Relaxed structures: GaAs0.3125Sb0.6875/AlAs0.4375Sb0.5625 on InP(110)

Each layer is strained to the substrate's lattice, and an alloy is one quasirandom cell.

A superlattice of the two layers (Al32As24Ga32Sb40), relaxed in r2SCAN:
128
Lattice="8.3226 0 0 0 11.77 0 0 0 33.9564" pbc="T T T"
Ga 4.164 0.056 1.089
As 2.082 4.416 1.128
As 6.242 4.411 1.148
Ga 0.003 5.756 1.056
Sb 2.08 10.299 1.092
Sb 6.243 10.307 1.104
Ga 8.32 0.098 1.229
Ga 4.16 5.813 1.172
Ga 1.987 2.973 3.135
Sb 4.172 1.558 3.196
As 8.298 1.573 3.2
Ga 6.318 3.054 3.237
As 4.186 7.263 3.191
Sb 8.304 7.285 3.174
Ga 2.187 8.702 3.179
Ga 6.141 8.746 3.185
Ga 0.002 0.129 5.213
Ga 4.251 5.876 5.238
Ga 4.156 0.073 5.332
Sb 2.075 4.416 5.327
As 6.24 4.419 5.327
Ga 8.222 5.836 5.329
Sb 2.078 10.294 5.278
Sb 6.243 10.304 5.303
Sb 4.173 1.542 7.487
Sb 8.311 1.528 7.481
Ga 6.238 3.121 7.469
Sb 4.179 7.299 7.474
Sb 8.306 7.292 7.483
Ga 2.068 8.837 7.46
Ga 6.257 8.867 7.493
Ga 2.084 3.064 7.583
Ga 4.173 0.038 9.603
As 2.077 4.43 9.635
As 6.245 4.423 9.6
Ga 8.317 5.763 9.609
Sb 2.077 10.285 9.648
Ga 8.309 0.101 9.713
Ga 4.17 5.811 9.683
Sb 6.246 10.29 9.667
Ga 1.989 2.988 11.638
Sb 4.171 1.565 11.696
As 8.303 1.577 11.685
Ga 6.321 3.056 11.677
As 4.182 7.252 11.713
Sb 8.31 7.27 11.741
Ga 2.187 8.696 11.749
Ga 6.143 8.725 11.755
Ga 0.006 0.123 13.685
Ga 4.15 0.083 13.827
As 6.239 4.412 13.778
Ga 4.248 5.886 13.769
Sb 2.08 10.307 13.821
Sb 2.081 4.401 13.863
Ga 8.229 5.832 13.906
Sb 6.239 10.313 13.853
Ga 6.24 3.043 15.845
Sb 4.171 1.46 16.029
Sb 8.315 1.453 15.969
Sb 4.167 7.353 15.989
Sb 8.318 7.351 16.038
Ga 2.067 8.91 16.047
Ga 2.082 3.015 16.096
Ga 6.256 8.922 16.093
As 2.058 4.429 18.139
Sb 6.258 4.422 18.088
As 2.063 10.248 18.135
Al 4.169 11.558 18.087
Al 0.001 11.657 18.148
Al 0.104 5.907 18.228
Al 4.052 5.877 18.207
As 6.267 10.251 18.15
As 0.058 1.373 20.13
Sb 4.127 1.395 20.147
Al 6.361 2.772 20.141
Al 1.985 2.912 20.071
As 4.124 7.413 20.142
Al 6.243 8.725 20.089
As 0.038 7.42 20.167
Al 2.08 8.839 20.19
Sb 6.259 4.415 22.21
Al 0.007 6.02 22.185
Al 4.157 5.998 22.16
Al 0.117 11.76 22.181
Sb 2.067 4.412 22.255
As 2.054 10.243 22.258
Sb 6.257 10.258 22.259
Al 4.034 11.677 22.289
Sb 0.038 1.401 24.442
Al 6.245 2.951 24.413
Sb 0.032 7.37 24.447
Sb 4.13 7.373 24.444
Al 2.064 9 24.416
Sb 4.122 1.407 24.456
Al 2.074 3.059 24.548
Al 6.258 8.906 24.535
As 2.062 4.426 26.603
Sb 6.254 4.413 26.614
Al 0.108 5.906 26.637
As 2.064 10.256 26.56
As 6.265 10.264 26.574
Al 4.16 11.571 26.551
Al 0.011 11.657 26.634
Al 4.047 5.887 26.658
Al 1.984 2.897 28.533
Al 6.241 8.736 28.505
As 0.052 1.369 28.619
Sb 4.132 1.389 28.622
As 0.033 7.427 28.574
As 4.127 7.418 28.597
Al 2.08 8.839 28.604
Al 6.36 2.777 28.682
Al 0.003 6.016 30.585
Al 4.159 5.979 30.604
Al 0.11 0.003 30.686
Sb 2.06 4.417 30.691
Sb 6.264 4.418 30.748
As 2.051 10.242 30.682
Sb 6.261 10.254 30.682
Al 4.042 11.675 30.771
Al 2.065 8.926 32.782
Sb 0.02 1.48 32.934
Sb 4.142 1.498 32.887
Sb 0.027 7.297 32.876
Sb 4.135 7.305 32.912
Al 6.257 8.828 32.893
Al 2.079 3.096 33.008
Al 6.244 3.058 33.033
